Relaxed structures from a DFT study of these cases:
- a Ge dangling bond (backed by three Ge) with added F near the interface of HfO2 on Ge(001)
- a Ge dangling bond (backed by three Ge) near the interface of HfO2 on Ge(001)

They can include metastable forms and reference structures, such as a clean host or a free molecule. Learned potentials proposed many of the starting structures, and made any amorphous part.

A periodic cell (FGe88H3Hf37O86), relaxed in r2SCAN:
215
Lattice="11.3521 0 0 0 11.3521 0 -0.0988 -0.4446 27.7928" pbc="T T T"
Ge 0.338 2.411 0.473
Ge 8.153 5.5 0.536
Ge 5.863 7.932 0.492
Ge 11.137 8.726 0.468
Ge 2.647 0.027 0.63
Ge 5.124 3.211 0.633
Ge 3.292 4.963 0.61
Ge 8.83 11.227 0.704
Ge 9.841 6.994 1.677
Ge 7.094 9.759 1.712
Ge 4.216 1.359 1.922
Ge 1.463 4.064 1.925
Ge 4.194 6.869 1.914
Ge 6.936 4.068 2.038
Ge 1.316 9.874 2.002
Ge 10.099 1.373 2.083
Ge 11.313 5.588 3.15
Ge 8.505 8.395 3.239
Ge 5.689 11.215 3.187
Ge 2.801 8.393 3.271
Ge 2.796 2.664 3.432
Ge 8.509 2.732 3.359
Ge 5.645 5.589 3.442
Ge 0.033 11.254 3.529
Ge 7.091 1.246 4.694
Ge 9.941 4.221 4.706
Ge 1.377 6.958 4.661
Ge 4.267 9.834 4.675
Ge 4.225 4.126 4.786
Ge 7.103 7.038 4.756
Ge 9.884 9.789 4.755
Ge 1.447 1.315 4.909
Ge 5.695 2.703 6.125
Ge 2.807 5.582 6.123
Ge -0.004 8.38 6.116
Ge 5.681 8.456 6.149
Ge -0.005 2.801 6.185
Ge 8.536 5.629 6.156
Ge 2.906 11.23 6.208
Ge 8.496 11.236 6.151
Ge 9.912 1.343 7.545
Ge 7.108 4.162 7.52
Ge 4.23 7.014 7.524
Ge 1.423 9.796 7.537
Ge 4.324 1.323 7.614
Ge 1.443 4.206 7.601
Ge 9.955 7.026 7.607
Ge 7.108 9.856 7.597
Ge 0.007 -0.096 8.914
Ge 5.673 5.596 8.913
Ge 5.741 -0.081 9.036
Ge 2.898 2.785 8.991
Ge 8.527 2.786 8.964
Ge 0.038 5.625 9.011
Ge 2.831 8.409 8.977
Ge 8.559 8.484 9.023
Ge 1.44 1.315 10.295
Ge 7.083 7.027 10.322
Ge 7.167 1.375 10.426
Ge 4.31 4.233 10.435
Ge 9.983 4.181 10.376
Ge 4.271 9.825 10.359
Ge 1.413 7.057 10.464
Ge 9.987 9.929 10.472
Ge 2.86 -0.072 11.705
Ge 0.044 2.689 11.736
Ge 8.557 5.673 11.706
Ge 5.758 2.789 11.829
Ge 5.658 8.393 11.776
Ge 8.635 0.068 11.915
Ge 2.819 5.614 11.85
Ge 0.062 8.535 11.931
Ge 4.205 1.387 13.11
Ge 7.072 9.952 13.075
Ge 1.409 4.104 13.164
Ge 7.376 4.115 13.165
Ge 9.899 7.1 13.238
Ge 4.231 6.999 13.286
Ge 1.562 9.969 13.31
Ge 10.153 1.41 13.441
Ge 10.966 5.229 14.328
Ge 5.96 5.657 14.306
Ge 5.52 -0.125 14.432
Ge 8.231 8.416 14.535
Ge 2.736 2.612 14.623
Ge 9.251 3.361 14.678
O 6.83 7.252 14.698
Ge 3.207 8.772 14.668
Ge 0.453 0.189 14.885
O 4.345 10.111 15.24
F 0.728 6.134 15.423
H 6.304 0.543 15.573
O 1.663 1.428 15.567
O 3.857 3.271 15.733
O 5.966 5.232 16.027
O 3.204 5.87 16.349
O 2.547 8.545 16.253
O 8.08 8.864 16.254
O 11.042 10.838 16.261
O 8.817 3.05 16.361
O 8.521 5.982 16.666
Hf 6.621 7.156 16.848
O 11.237 7.991 17.087
O 5.059 8.225 17.07
O 4.324 0.665 17.431
Hf 7.529 4.218 17.439
Hf 4.061 4.492 17.422
Hf 1.785 6.903 17.354
O 8.047 0.575 17.511
O 5.811 3.099 17.508
Hf 4.077 9.897 17.583
O 2.11 10.663 17.599
O 2.303 3.324 17.887
O 0.221 5.655 17.905
Hf 2.378 1.277 17.965
Hf 0.278 9.763 17.99
Hf 6.219 1.216 18.087
Hf 8.125 9.9 18.138
Hf 9.836 6.783 18.195
O 6.127 10.374 18.243
O 5.781 5.734 18.348
O 7.633 7.775 18.519
O 0.462 1.312 18.65
Hf 9.702 1.597 18.573
O 9.899 10.904 18.667
O 2.771 5.636 18.819
O 1.845 8.327 18.862
O 7.993 2.742 18.982
O 10.432 3.532 18.956
O 8.254 5.292 18.955
Hf 0.965 4.229 19.148
O 9.909 8.65 19.092
O 4.001 9.897 19.598
O 2.823 1.091 19.922
O 4.212 3.72 19.936
Hf 6.755 6.497 19.93
O 5.76 0.991 19.987
O 0.58 10.3 20.032
O 10.176 6.145 20.115
O 7.85 10.249 20.166
Hf 9.092 4.146 20.451
O 5.974 8.218 20.539
O 10.022 1.422 20.651
Hf 2.402 9.119 20.7
Hf 9.781 9.99 20.735
Hf 5.798 10.283 20.7
O 1.188 2.917 20.75
Hf 3.364 5.429 20.798
Hf 0.864 0.908 20.897
O 1.257 5.417 20.895
Hf 4.398 2.084 21.017
O 7.832 5.525 21.328
O 3.318 7.377 21.262
O 5.333 5.796 21.442
O 10.447 4.349 21.933
Hf 10.871 6.626 21.93
O 9.4 8.378 21.877
O 8.072 3.106 22.002
O 0.78 8.286 21.969
O 4.121 9.576 22.043
O 1.909 10.824 22.068
O 10.729 10.967 22.294
O 5.314 0.353 22.352
Hf 5.082 7.78 22.396
O 3.102 1.766 22.52
Hf 0.96 3.936 22.528
O 3.005 4.433 22.544
O 8.1 0.29 22.56
O 5.29 3.142 22.641
Hf 9.422 1.691 22.701
Hf 6.742 4.531 22.72
O 6.66 9.269 22.751
O 0.277 1.93 23.043
Hf 3.535 -0.139 23.363
O 9.486 6.4 23.434
O 6.687 6.739 23.355
Hf 0.566 9.718 23.407
O 0.738 5.817 23.474
Hf 8.305 8.158 23.664
Hf 6.679 -0.212 23.9
Hf 3.703 3.242 24.022
O 2.42 9.658 24.223
O 4.516 7.469 24.317
O 9.504 3.364 24.434
O 10.302 8.92 24.418
O 1.633 3.626 24.574
O 7.258 4.636 24.649
O 9.625 0.919 24.685
O 4.871 10.45 24.733
O 2.841 1.352 24.909
O 4.695 4.723 24.928
O 7.988 9.876 24.909
O 6.969 1.521 24.976
Hf 0.848 1.656 25.029
O 0.375 -0.33 25.095
Hf 9.235 5.346 25.095
Hf 5.987 6.28 25.273
Hf 1.365 5.683 25.418
O 8.03 7.012 25.485
Hf 3.595 8.806 25.606
Hf 9.783 10.478 25.601
Hf 8.56 2.253 25.821
O 2.141 7.438 25.825
O 10.92 5.686 26.127
O 10.985 2.294 26.635
O 5.204 7.791 26.655
O 8.575 4.085 26.945
O 2.471 4.745 26.858
O 8.635 0.433 27.032
H 5.514 2.363 27.026
H 0.423 7.924 26.979
O 3.293 9.911 27.256
O 1.458 0.793 27.636
O 6.671 6.021 27.626
O 9.922 9.638 27.609

A periodic cell (FGe88H3Hf37O86), relaxed in r2SCAN:
215
Lattice="11.3521 0 0 0 11.3521 0 -0.0988 -0.4446 27.7928" pbc="T T T"
Ge 0.376 2.429 0.488
Ge 8.184 5.506 0.524
Ge 5.897 7.922 0.501
Ge 11.139 8.739 0.472
Ge 2.673 0.062 0.621
Ge 5.139 3.207 0.629
Ge 3.32 4.98 0.607
Ge 8.845 11.24 0.689
Ge 9.857 6.99 1.69
Ge 7.12 9.753 1.716
Ge 4.243 1.36 1.938
Ge 1.495 4.074 1.933
Ge 4.23 6.857 1.929
Ge 6.964 4.059 2.02
Ge 1.34 9.883 1.982
Ge 10.131 1.357 2.08
Ge 11.327 5.571 3.17
Ge 5.706 11.194 3.199
Ge 2.816 8.383 3.265
Ge 8.519 8.377 3.256
Ge 2.815 2.657 3.446
Ge 8.526 2.712 3.35
Ge 5.672 5.561 3.451
Ge 0.05 11.226 3.534
Ge 7.122 1.217 4.7
Ge 9.952 4.176 4.72
Ge 1.402 6.938 4.668
Ge 4.286 9.801 4.684
Ge 4.252 4.105 4.804
Ge 7.121 7.005 4.776
Ge 9.913 9.751 4.771
Ge 1.463 1.286 4.914
Ge 5.716 2.663 6.133
Ge 2.825 5.556 6.142
Ge 0.011 8.328 6.141
Ge -0.004 2.739 6.208
Ge 8.552 5.581 6.173
Ge 5.684 8.409 6.173
Ge 2.911 11.184 6.213
Ge 8.52 11.191 6.163
Ge 7.125 4.105 7.542
Ge 4.331 1.277 7.609
Ge 9.937 1.252 7.596
Ge 1.435 4.169 7.596
Ge 4.241 6.969 7.576
Ge 9.976 6.958 7.632
Ge 1.448 9.734 7.562
Ge 7.134 9.799 7.604
Ge 5.703 5.545 8.948
Ge 5.743 -0.144 9.019
Ge 2.875 2.729 8.965
Ge 8.559 2.729 8.983
Ge 2.82 8.348 9.043
Ge 8.555 8.392 9.038
Ge 0.025 11.131 8.981
Ge 0.033 5.538 9.054
Ge 1.459 1.247 10.308
Ge 7.163 1.302 10.399
Ge 9.945 4.134 10.444
Ge 4.272 4.165 10.402
Ge 7.182 6.882 10.387
Ge 4.305 9.773 10.386
Ge 1.379 6.983 10.538
Ge 10.021 9.734 10.544
Ge 2.92 -0.084 11.737
Ge 0.041 2.601 11.743
Ge 8.641 -0.057 11.831
Ge 5.726 2.741 11.76
Ge 5.707 8.298 11.753
Ge 2.82 5.542 11.876
Ge 8.828 5.803 11.891
Ge 0.027 8.316 12.165
Ge 7.322 4.152 12.917
Ge 7.177 9.804 13.045
Ge 4.278 1.362 13.162
Ge 1.349 4.071 13.196
Ge 4.251 6.967 13.282
Ge 1.573 9.938 13.264
Ge 10.065 1.267 13.372
Ge 6.022 5.641 14.257
Ge 5.676 -0.185 14.39
Ge 8.917 3.146 14.447
Ge 10.635 7.235 14.441
Ge 10.756 4.785 14.504
Ge 2.663 2.535 14.626
Ge 3.255 8.806 14.62
O 6.939 7.185 14.699
Ge 8.361 8.379 14.658
Ge 0.347 0.05 14.822
O 4.506 10.051 15.211
O 1.567 1.297 15.456
H 6.448 0.485 15.552
O 0.497 7.51 15.678
F 0.065 4.172 16.045
O 5.937 5.205 15.989
O 3.454 2.904 16.142
O 8.411 2.993 16.143
O 10.992 10.598 16.187
O 3.081 5.727 16.331
O 2.773 8.597 16.291
O 7.802 8.919 16.283
O 8.485 5.945 16.685
Hf 6.588 7.163 16.832
Hf 1.819 6.99 17.205
O 5.048 8.157 17.249
O 4.385 0.676 17.352
Hf 7.393 4.18 17.382
Hf 4.12 9.941 17.47
O 2.181 10.756 17.47
O 8.224 0.473 17.561
Hf 2.415 1.413 17.626
O 5.695 3.07 17.554
Hf 3.936 4.446 17.562
O 0.156 5.973 17.938
Hf 6.303 1.169 18.002
O 10.075 8.604 18.013
O 0.327 1.134 18.142
O 2.113 3.409 18.11
Hf 0.338 10.094 18.098
Hf 9.629 6.661 18.24
Hf 8.23 9.82 18.161
O 6.154 10.379 18.193
O 5.719 5.699 18.333
Hf 9.765 1.512 18.633
O 7.665 7.719 18.592
O 2.705 5.763 18.837
O 1.593 8.449 18.759
O 7.95 2.664 18.934
O 10.368 3.526 18.963
O 8.154 5.212 18.961
O 9.874 10.787 19.11
Hf 0.794 4.417 19.177
O 3.94 9.906 19.502
O 2.806 1.243 19.725
O 5.719 1.011 19.882
O 4.196 3.844 19.853
Hf 6.657 6.449 19.924
O 0.89 10.596 20.004
O 10.024 6.186 20.212
O 7.702 10.173 20.16
Hf 8.922 4.029 20.456
O 5.924 8.198 20.516
Hf 2.378 9.198 20.63
Hf 5.703 10.285 20.561
O 10.08 1.435 20.724
O 1.179 3.042 20.724
Hf 4.348 2.138 20.826
Hf 3.28 5.516 20.786
O 1.111 5.553 20.954
Hf 1.15 1.011 21.057
Hf 9.424 10.55 21.17
O 7.701 5.426 21.323
O 3.283 7.435 21.253
O 5.239 5.819 21.48
O 10.318 3.994 21.926
Hf 10.874 6.823 21.906
O 9.457 8.626 21.894
O 0.829 8.364 21.959
O 4.172 9.618 21.981
O 7.94 3.054 22.064
O 2.028 10.789 22.107
O 5.394 0.387 22.288
O 3.012 1.726 22.314
O 10.934 -0.279 22.426
Hf 5.08 7.815 22.38
O 8.319 0.301 22.464
O 5.199 3.117 22.532
Hf 0.893 4.018 22.542
O 2.929 4.464 22.486
O 6.714 9.292 22.75
Hf 9.567 1.984 22.796
Hf 6.624 4.526 22.771
O 0.38 2.013 23.112
Hf 3.638 -0.103 23.328
O 9.455 6.459 23.337
O 6.701 6.779 23.329
O 0.602 5.847 23.487
Hf 0.657 9.744 23.459
Hf 8.313 8.219 23.636
Hf 6.732 -0.171 23.819
Hf 3.694 3.291 23.921
O 4.553 7.516 24.317
O 2.525 9.746 24.255
O 9.567 3.429 24.438
O 10.38 8.949 24.448
O 1.661 3.704 24.581
O 9.713 0.999 24.678
O 7.32 4.686 24.654
O 4.804 4.751 24.691
O 4.994 10.518 24.698
O 2.943 1.431 24.801
O 8.063 9.957 24.85
O 7.083 1.574 24.86
Hf 9.266 5.422 25.049
O 0.451 -0.283 25.147
Hf 0.935 1.684 25.096
Hf 6.044 6.337 25.256
Hf 1.363 5.722 25.429
O 8.059 7.081 25.452
Hf 3.635 8.824 25.626
Hf 9.842 10.527 25.595
O 2.147 7.494 25.75
Hf 8.611 2.282 25.841
O 10.922 5.729 26.14
O 11.026 2.341 26.644
O 5.229 7.796 26.66
O 2.552 4.85 26.833
O 8.618 4.119 26.913
O 8.661 0.469 27.01
H 5.514 2.361 27.013
H 0.399 7.939 26.972
O 3.336 9.958 27.24
O 1.535 0.869 27.582
O 6.711 6.03 27.584
O 9.936 9.66 27.579

A periodic cell (FGe88H3Hf37O86), relaxed in r2SCAN:
215
Lattice="11.3521 0 0 0 11.3521 0 -0.0988 -0.4446 27.7928" pbc="T T T"
Ge 11.074 8.819 0.423
Ge 0.41 2.446 0.457
Ge 8.173 5.518 0.549
Ge 5.878 7.952 0.496
Ge 2.704 0.044 0.61
Ge 3.368 4.995 0.624
Ge 8.75 0.013 0.657
Ge 5.166 3.223 0.675
Ge 9.834 7.047 1.667
Ge 7.094 9.805 1.705
Ge 4.231 1.376 1.948
Ge 1.497 4.109 1.906
Ge 4.221 6.894 1.939
Ge 10.109 1.419 2.039
Ge 1.317 9.9 1.952
Ge 6.963 4.099 2.07
Ge 11.315 5.619 3.132
Ge 8.497 8.432 3.24
Ge 5.686 11.222 3.208
Ge 2.785 8.412 3.256
Ge 2.8 2.698 3.436
Ge 8.531 2.748 3.365
Ge 5.655 5.61 3.47
Ge 0.02 11.273 3.487
Ge 7.096 1.26 4.702
Ge 9.948 4.239 4.701
Ge 1.369 6.979 4.661
Ge 4.246 9.841 4.676
Ge 4.226 4.145 4.806
Ge 7.105 7.065 4.769
Ge 9.882 9.816 4.753
Ge 1.426 1.33 4.888
Ge 5.684 2.704 6.141
Ge 2.785 5.591 6.135
Ge -0.021 8.394 6.121
Ge -0.018 2.806 6.189
Ge 8.526 5.626 6.152
Ge 5.656 8.461 6.159
Ge 2.877 11.237 6.196
Ge 8.481 11.24 6.169
Ge 7.096 4.162 7.537
Ge 4.205 7.018 7.543
Ge 1.399 9.816 7.549
Ge 4.288 1.319 7.614
Ge 9.886 1.357 7.561
Ge 1.427 4.203 7.617
Ge 9.935 7.012 7.594
Ge 7.073 9.856 7.613
Ge -0.019 -0.078 8.935
Ge 5.64 5.577 8.931
Ge 2.874 2.772 9.019
Ge 8.491 2.777 9.003
Ge -0.004 5.607 9.013
Ge 2.795 8.411 8.991
Ge 8.523 8.442 9.005
Ge 5.689 -0.077 9.051
Ge 7.055 6.989 10.338
Ge 1.385 1.349 10.353
Ge 9.966 4.166 10.411
Ge 4.216 9.832 10.387
Ge 9.948 9.883 10.421
Ge 7.126 1.338 10.461
Ge 4.318 4.183 10.479
Ge 1.379 7.024 10.457
Ge 8.52 5.63 11.747
Ge 2.781 -0.067 11.752
Ge 2.78 5.563 11.832
Ge 5.616 8.37 11.765
Ge 8.632 0.008 11.873
Ge 11.254 2.628 11.851
Ge 0.031 8.538 11.894
Ge 5.798 2.779 11.951
Ge 7.033 9.929 13.047
Ge 4.163 1.363 13.171
Ge 1.376 4.071 13.201
Ge 4.149 6.994 13.233
Ge 9.867 7.111 13.194
Ge 1.371 10.047 13.341
Ge 7.476 4.125 13.376
Ge 9.672 1.595 13.489
Ge 5.848 5.626 14.323
Ge 5.467 -0.208 14.445
Ge 11.144 5.441 14.406
Ge 8.144 8.376 14.53
Ge 3.094 8.798 14.572
Ge 2.597 2.514 14.677
O 6.75 7.2 14.76
Ge 0.032 0.275 14.858
F 0.857 6.64 15.247
O 4.37 9.945 15.238
Ge 9.096 4.47 15.419
O 1.383 1.398 15.511
H 6.27 0.449 15.588
O 3.487 2.813 16.143
O 5.769 5.194 16.056
O 2.536 8.491 16.185
O 3.03 5.644 16.346
O 8.031 8.763 16.271
O 10.74 10.923 16.319
O 8.843 3.133 16.601
O 8.481 5.759 16.58
Hf 6.477 7.086 16.88
O 4.876 7.996 17.239
O 11.254 8.072 17.244
O 4.168 0.446 17.314
Hf 1.788 6.92 17.327
O 7.964 0.561 17.498
Hf 3.906 4.385 17.536
O 1.946 10.688 17.462
O 5.693 2.948 17.568
Hf 3.817 9.7 17.61
Hf 2.321 1.343 17.698
Hf 7.36 4.07 17.733
O 0.179 5.683 17.772
Hf 6.021 0.971 17.903
Hf 0.15 9.921 18.024
O 2.09 3.364 18.073
Hf 8.085 9.879 18.122
O 6.049 10.21 18.123
Hf 9.832 6.87 18.29
O 5.844 5.58 18.424
Hf 9.654 1.656 18.483
O 7.63 7.659 18.471
O 0.401 1.204 18.567
O 2.732 5.693 18.846
O 2.145 8.399 18.76
O 9.768 11.001 18.843
O 10.422 3.547 18.982
O 8.333 5.296 19.018
O 9.757 8.745 19.093
O 7.975 2.747 19.15
Hf 0.846 4.398 19.247
O 3.941 9.993 19.619
O 2.791 1.169 19.728
O 5.68 0.93 19.835
O 4.195 3.763 19.815
Hf 6.793 6.451 19.987
O 0.604 10.234 20.011
O 10.341 6.243 20.102
O 7.688 10.197 20.111
Hf 9.11 4.058 20.539
O 5.956 8.166 20.518
O 10.059 1.576 20.637
Hf 5.71 10.247 20.637
Hf 0.908 0.917 20.688
Hf 2.415 9.105 20.714
Hf 4.376 2.089 20.844
O 1.175 2.948 20.768
Hf 3.392 5.448 20.8
Hf 9.557 10.155 20.871
O 1.298 5.499 20.987
O 3.351 7.368 21.292
O 7.856 5.449 21.393
O 5.364 5.774 21.472
O 10.504 4.401 21.933
O 9.441 8.431 21.896
Hf 10.96 6.669 21.984
O 1.971 10.859 21.99
O 8.139 3.041 22.125
O 0.851 8.319 22.066
O 4.142 9.532 22.056
O 10.825 -0.234 22.241
O 5.406 0.305 22.248
O 8.317 0.048 22.368
O 3.186 1.744 22.43
O 5.351 3.104 22.441
Hf 5.137 7.743 22.424
O 3.051 4.376 22.477
Hf 1.01 3.934 22.575
Hf 9.558 1.645 22.695
Hf 6.748 4.478 22.813
O 6.709 9.183 22.76
O 0.293 2.028 23.218
Hf 3.609 -0.134 23.296
O 6.758 6.675 23.403
Hf 0.595 9.849 23.4
O 0.791 5.804 23.526
O 9.578 6.439 23.482
Hf 8.362 8.158 23.7
Hf 6.762 -0.237 23.784
Hf 3.837 3.183 23.91
O 4.568 7.455 24.339
O 2.426 9.798 24.27
O 10.319 9.041 24.4
O 9.609 3.394 24.483
O 9.322 0.93 24.63
O 1.83 3.661 24.591
O 4.938 4.698 24.634
O 4.971 10.427 24.639
O 6.77 1.601 24.73
O 7.401 4.51 24.761
O 3.034 1.367 24.86
O 7.968 9.857 24.926
O 0.295 -0.165 25.057
Hf 1.052 1.729 25.118
Hf 9.376 5.341 25.142
Hf 6.075 6.278 25.31
Hf 1.487 5.721 25.444
O 8.094 6.98 25.513
Hf 8.304 2.416 25.648
Hf 3.662 8.856 25.579
Hf 9.732 10.586 25.593
O 2.186 7.513 25.794
O 11.051 5.684 26.185
O 11.171 2.403 26.616
O 5.241 7.799 26.646
O 2.743 4.854 26.803
H 0.283 8.021 26.893
O 8.514 0.574 26.984
O 8.643 4.095 26.989
H 5.554 2.398 27.055
O 3.398 9.95 27.242
O 1.55 0.831 27.587
O 6.671 6.017 27.62
O 9.867 9.764 27.587

A periodic cell (FGe88H3Hf37O86), relaxed in r2SCAN:
215
Lattice="11.3521 0 0 0 11.3521 0 -0.0988 -0.4446 27.7928" pbc="T T T"
Ge 0.381 2.47 0.478
Ge 8.164 5.534 0.527
Ge 5.87 7.956 0.499
Ge 11.098 8.792 0.451
Ge 2.681 0.085 0.599
Ge 5.13 3.241 0.65
Ge 3.312 5.015 0.651
Ge 8.791 11.312 0.695
Ge 9.84 7.023 1.682
Ge 7.098 9.784 1.72
Ge 4.234 1.382 1.942
Ge 1.486 4.093 1.956
Ge 6.955 4.094 2.036
Ge 4.226 6.891 1.953
Ge 1.326 9.913 1.958
Ge 10.124 1.397 2.07
Ge 11.31 5.599 3.169
Ge 5.69 11.215 3.208
Ge 2.795 8.414 3.264
Ge 8.502 8.404 3.255
Ge 8.521 2.743 3.354
Ge 2.805 2.672 3.458
Ge 5.664 5.59 3.469
Ge 0.035 11.252 3.518
Ge 7.114 1.241 4.699
Ge 9.941 4.204 4.726
Ge 1.387 6.963 4.668
Ge 4.267 9.824 4.689
Ge 4.241 4.124 4.812
Ge 7.114 7.031 4.785
Ge 9.902 9.776 4.766
Ge 1.446 1.301 4.916
Ge 5.707 2.681 6.137
Ge 2.809 5.575 6.144
Ge -0.004 8.35 6.14
Ge -0.018 2.758 6.21
Ge 8.54 5.604 6.182
Ge 5.667 8.43 6.176
Ge 2.894 11.202 6.219
Ge 8.506 11.212 6.164
Ge 7.115 4.121 7.546
Ge 4.32 1.293 7.61
Ge 9.924 1.27 7.599
Ge 1.42 4.187 7.6
Ge 4.228 6.984 7.578
Ge 9.965 6.98 7.636
Ge 1.434 9.75 7.565
Ge 7.119 9.819 7.608
Ge 5.69 5.557 8.949
Ge 5.724 -0.13 9.028
Ge 2.862 2.742 8.964
Ge 8.547 2.743 8.989
Ge 2.805 8.362 9.043
Ge 8.543 8.409 9.039
Ge 0.012 11.144 8.983
Ge 0.018 5.557 9.061
Ge 1.448 1.257 10.308
Ge 7.152 1.311 10.403
Ge 4.26 4.172 10.4
Ge 7.172 6.894 10.383
Ge 4.282 9.783 10.395
Ge 9.931 4.15 10.451
Ge 1.367 7.001 10.543
Ge 10.011 9.744 10.548
Ge 0.034 2.614 11.74
Ge 5.696 8.305 11.747
Ge 2.89 -0.08 11.752
Ge 8.632 -0.052 11.834
Ge 5.71 2.745 11.761
Ge 2.81 5.553 11.868
Ge 8.807 5.815 11.899
Ge 0.013 8.327 12.18
Ge 7.297 4.162 12.917
Ge 7.169 9.803 13.042
Ge 4.265 1.358 13.163
Ge 1.339 4.088 13.191
Ge 4.244 6.969 13.271
Ge 1.546 9.953 13.307
Ge 10.057 1.282 13.367
Ge 5.994 5.634 14.271
Ge 5.671 -0.189 14.39
Ge 8.896 3.152 14.431
Ge 10.742 4.784 14.502
Ge 10.634 7.236 14.456
Ge 2.661 2.556 14.616
Ge 8.347 8.36 14.645
Ge 3.255 8.801 14.61
O 6.932 7.166 14.708
Ge 0.319 0.096 14.869
O 4.524 10.023 15.211
H 6.457 0.483 15.541
O 1.552 1.342 15.484
O 0.491 7.54 15.696
F 0.058 4.139 16.03
O 5.912 5.199 16.004
O 3.496 2.885 16.117
O 8.4 2.976 16.121
O 3.094 5.68 16.306
O 2.798 8.558 16.279
O 7.808 8.898 16.277
O 10.952 10.82 16.322
O 8.483 5.915 16.697
Hf 6.613 7.139 16.846
Hf 1.85 6.946 17.195
O 4.417 0.638 17.319
O 5.05 8.1 17.285
Hf 7.416 4.161 17.403
O 2.19 10.741 17.432
O 5.708 3.041 17.539
Hf 3.987 4.427 17.547
Hf 4.142 9.891 17.468
O 8.259 0.439 17.555
Hf 2.501 1.39 17.575
O 0.192 5.926 17.928
Hf 6.341 1.141 17.977
O 10.109 8.586 17.964
O 2.177 3.369 18.111
Hf 8.268 9.796 18.143
Hf 0.381 10.018 18.116
O 6.173 10.346 18.15
Hf 9.672 6.638 18.246
O 5.8 5.654 18.354
O 0.49 1.134 18.521
Hf 9.79 1.487 18.632
O 7.709 7.693 18.592
O 1.656 8.379 18.735
O 2.76 5.723 18.824
O 7.947 2.634 18.866
O 10.39 3.511 18.927
O 8.236 5.162 18.99
O 9.919 10.763 19.129
Hf 0.829 4.369 19.164
O 3.953 9.87 19.5
O 2.981 1.203 19.666
O 5.798 0.969 19.865
O 4.261 3.801 19.867
Hf 6.738 6.415 19.945
O 0.932 10.434 19.995
O 7.701 10.133 20.12
O 10.074 6.332 20.208
Hf 8.932 3.889 20.468
O 5.95 8.16 20.512
Hf 5.712 10.245 20.55
O 9.777 1.552 20.658
O 1.153 2.982 20.721
Hf 2.418 9.115 20.662
Hf 1.324 0.966 20.762
Hf 3.328 5.458 20.778
Hf 4.483 2.116 20.872
O 1.141 5.504 20.932
Hf 9.366 10.547 21.175
O 7.78 5.375 21.335
O 3.308 7.367 21.287
O 5.297 5.785 21.476
O 10.342 3.97 21.913
Hf 10.915 6.815 21.927
O 9.474 8.67 21.932
O 0.845 8.375 22.021
O 4.168 9.575 21.982
O 2.029 10.795 22.039
O 7.935 3.017 22.111
O 10.905 -0.101 22.333
O 5.387 0.365 22.255
O 3.041 1.713 22.258
Hf 5.114 7.777 22.383
O 8.267 0.257 22.478
O 2.958 4.415 22.467
O 5.254 3.122 22.552
Hf 0.924 3.97 22.558
O 6.716 9.266 22.747
Hf 9.61 1.943 22.808
Hf 6.682 4.526 22.789
Hf 3.614 -0.102 23.289
O 0.33 2.101 23.323
O 6.725 6.75 23.348
O 9.487 6.479 23.365
Hf 0.595 9.878 23.407
O 0.627 5.792 23.48
Hf 8.325 8.228 23.666
Hf 6.712 -0.184 23.831
Hf 3.752 3.294 23.94
O 4.561 7.522 24.314
O 2.436 9.826 24.267
O 9.477 3.424 24.435
O 10.344 9.049 24.428
O 1.775 3.732 24.625
O 9.453 0.987 24.669
O 7.298 4.658 24.714
O 4.786 4.77 24.747
O 4.953 10.463 24.654
O 3.047 1.437 24.788
O 6.842 1.59 24.873
O 7.991 9.933 24.907
O 0.35 -0.162 25.106
Hf 9.276 5.411 25.067
Hf 1.058 1.739 25.19
Hf 6.037 6.344 25.284
Hf 1.387 5.737 25.435
O 8.067 7.068 25.469
Hf 3.622 8.863 25.58
Hf 9.772 10.591 25.608
O 2.145 7.519 25.714
Hf 8.396 2.334 25.775
O 10.934 5.738 26.13
O 11.085 2.414 26.636
O 5.199 7.821 26.658
O 8.604 4.13 26.935
O 2.527 4.918 26.897
H 0.32 7.995 26.928
O 8.572 0.548 27.026
H 5.506 2.401 27.031
O 3.337 9.981 27.215
O 1.563 0.915 27.555
O 6.682 6.055 27.59
O 9.893 9.733 27.59
